Relaxed structures: R-3m Ti8C5(01-12) on Fm-3m MgO(100)

1 cell of Ti8C5(01-12) on 4 of MgO(100), with [2-1-10] along [011]; the film is strained by −2.6% and −3.2% in the plane and +2.0% along its normal. The learned potential PET-MAD placed the film on the substrate, for up to three pairs of terminations. DFT then relaxed up to 6 Å on each side of the interface, with the rest of the substrate held and the rest of the film rigid, and the same atoms of each slab alone.

The interface (15 C, 36 Mg, 36 O and 24 Ti atoms), relaxed in r2SCAN+rVV10:
111
Lattice="5.9181 0 0 0 5.9181 0 0 0 43.2" pbc="T T F"
Mg 2.956 0 6.632
Mg 5.915 0 6.632
O 1.477 1.479 6.616
O 4.436 1.479 6.616
Mg 2.956 2.959 6.632
Mg 5.915 2.959 6.632
O 1.477 4.438 6.616
O 4.436 4.438 6.616
O 2.956 -0.001 8.739
O 5.915 -0.001 8.739
Mg 1.477 1.479 8.72
Mg 4.436 1.479 8.72
O 2.956 2.958 8.739
O 5.915 2.958 8.739
Mg 1.477 4.438 8.72
Mg 4.436 4.438 8.72
Mg 2.957 0 10.815
Mg 5.916 0 10.815
O 1.478 1.479 10.832
O 4.437 1.479 10.832
Mg 2.957 2.959 10.815
Mg 5.916 2.959 10.815
O 1.478 4.438 10.832
O 4.437 4.438 10.832
O 0 0 12.915
O 2.959 0 12.915
Mg 1.48 1.48 12.915
Mg 4.439 1.48 12.915
O 0 2.959 12.915
O 2.959 2.959 12.915
Mg 1.48 4.439 12.915
Mg 4.439 4.439 12.915
Mg 0 0 15.008
Mg 2.959 0 15.008
O 1.48 1.48 15.008
O 4.439 1.48 15.008
Mg 0 2.959 15.008
Mg 2.959 2.959 15.008
O 1.48 4.439 15.008
O 4.439 4.439 15.008
O 0 0 17.1
O 2.959 0 17.1
Mg 1.48 1.48 17.1
Mg 4.439 1.48 17.1
O 0 2.959 17.1
O 2.959 2.959 17.1
Mg 1.48 4.439 17.1
Mg 4.439 4.439 17.1
O 1.481 1.477 19.198
O 4.44 1.477 19.198
Mg 0.001 2.958 19.191
Mg 2.96 2.958 19.191
O 1.48 4.438 19.197
O 4.44 4.439 19.198
Mg 0.002 5.917 19.192
Mg 2.959 5.917 19.192
Mg 1.482 1.48 21.29
Mg 4.441 1.479 21.28
O 0.004 2.958 21.287
O 2.959 2.958 21.287
Mg 1.482 4.434 21.284
Mg 4.441 4.434 21.289
O 0.005 5.914 21.3
O 2.958 5.914 21.3
Mg 2.977 0.01 23.396
Mg 5.907 0.01 23.396
O 1.483 1.506 23.379
O 4.442 1.493 23.378
Mg 2.977 2.944 23.384
Mg 5.906 2.944 23.384
O 1.483 4.407 23.416
O 4.442 4.409 23.374
Ti 1.484 4.517 25.513
Ti 4.443 1.407 25.641
C 0.014 5.909 25.581
C 2.953 5.909 25.581
Ti 1.484 1.428 25.673
Ti 4.443 4.482 25.677
Ti 2.987 0.03 27.728
Ti 5.899 0.03 27.728
C 1.484 1.476 27.793
C 4.443 1.492 27.782
Ti 2.982 2.946 27.847
Ti 5.905 2.945 27.847
C 4.443 4.451 27.786
Ti 4.443 1.542 29.891
Ti 1.485 1.549 29.974
C 0.003 2.989 29.969
C 2.965 2.991 29.97
Ti 1.483 4.44 30.034
Ti 4.444 4.427 29.956
Ti 0.024 3.027 32.079
Ti 2.943 3.041 32.079
Ti 0.026 0.034 32.24
Ti 2.943 0.037 32.242
C 1.487 1.534 32.162
C 1.482 4.49 32.152
C 4.444 4.486 32.166
Ti 1.486 1.525 34.318
Ti 1.483 4.54 34.29
Ti 4.442 4.523 34.327
C 0.005 0.064 34.351
C 2.962 0.064 34.353
Ti 4.443 1.514 34.375
Ti 2.997 0.106 36.424
Ti 5.887 0.105 36.423
C 4.443 1.559 36.53
Ti 2.996 2.997 36.486
Ti 5.889 2.993 36.486
C 1.484 1.564 36.623
C 4.446 4.49 36.615

The strained slab of R-3m Ti8C5(01-12) alone (15 C and 24 Ti atoms), relaxed in r2SCAN+rVV10:
39
Lattice="5.9181 0 0 0 5.9181 0 0 0 25.6" pbc="T T F"
C 0.014 5.888 7.244
C 2.96 5.887 7.244
Ti 1.487 4.494 7.323
Ti 4.446 1.386 7.405
Ti 1.487 1.407 7.45
Ti 4.446 4.454 7.453
C 1.487 1.458 9.527
C 4.446 1.465 9.517
C 4.446 4.431 9.524
Ti 2.984 5.917 9.454
Ti 5.908 5.917 9.454
Ti 2.99 2.919 9.579
Ti 5.902 2.919 9.579
Ti 4.446 1.51 11.622
Ti 1.488 1.522 11.705
C 0.006 2.963 11.705
C 2.968 2.965 11.705
Ti 4.446 4.403 11.689
Ti 1.486 4.419 11.774
Ti 0.027 2.999 13.815
Ti 2.946 3.014 13.815
C 1.489 1.507 13.898
C 1.485 4.463 13.889
C 4.446 4.458 13.903
Ti 0.029 0.006 13.977
Ti 2.946 0.009 13.978
Ti 1.486 4.513 16.026
C 0.008 0.036 16.088
C 2.965 0.037 16.089
Ti 1.488 1.497 16.055
Ti 4.445 1.486 16.112
Ti 4.445 4.496 16.064
Ti 3 0.079 18.161
Ti 5.89 0.078 18.159
Ti 2.999 2.97 18.222
Ti 5.892 2.966 18.222
C 4.445 1.532 18.267
C 1.487 1.537 18.359
C 4.448 4.462 18.352

The strained slab of R-3m Ti8C5(01-12) alone (15 C and 24 Ti atoms), relaxed in r2SCAN+rVV10:
39
Lattice="5.9181 0 0 0 5.9181 0 0 0 25.6" pbc="T T F"
C 0.008 2.94 7.222
C 2.967 5.851 7.247
Ti 1.448 4.433 7.308
Ti 4.487 4.433 7.307
C 0.008 5.881 7.265
Ti 1.456 1.411 7.415
Ti 4.478 1.411 7.415
Ti 0.008 5.91 9.445
C 1.488 1.451 9.491
C 4.446 1.451 9.491
Ti 0.008 2.901 9.502
Ti 2.967 5.913 9.525
Ti 2.967 2.895 9.556
Ti 1.507 1.49 11.599
Ti 4.428 1.49 11.599
C 0.008 2.954 11.694
C 2.967 2.955 11.696
C 2.967 5.914 11.704
Ti 1.506 4.418 11.789
Ti 4.428 4.418 11.789
Ti 2.967 3.01 13.82
Ti 0.008 3.001 13.903
C 1.488 4.449 13.892
C 4.446 4.449 13.893
Ti 2.968 5.901 13.893
Ti 0.008 5.892 13.981
Ti 1.467 4.48 16.005
Ti 4.465 4.478 16.006
C 0.008 0.019 16.102
C 2.967 0.032 16.081
Ti 1.471 1.485 16.122
Ti 4.465 1.483 16.12
C 0.008 2.968 16.076
Ti 2.968 0.065 18.142
Ti 0.006 2.943 18.134
Ti 0.008 0.086 18.203
Ti 2.965 2.919 18.274
C 1.492 1.51 18.363
C 4.441 1.511 18.363
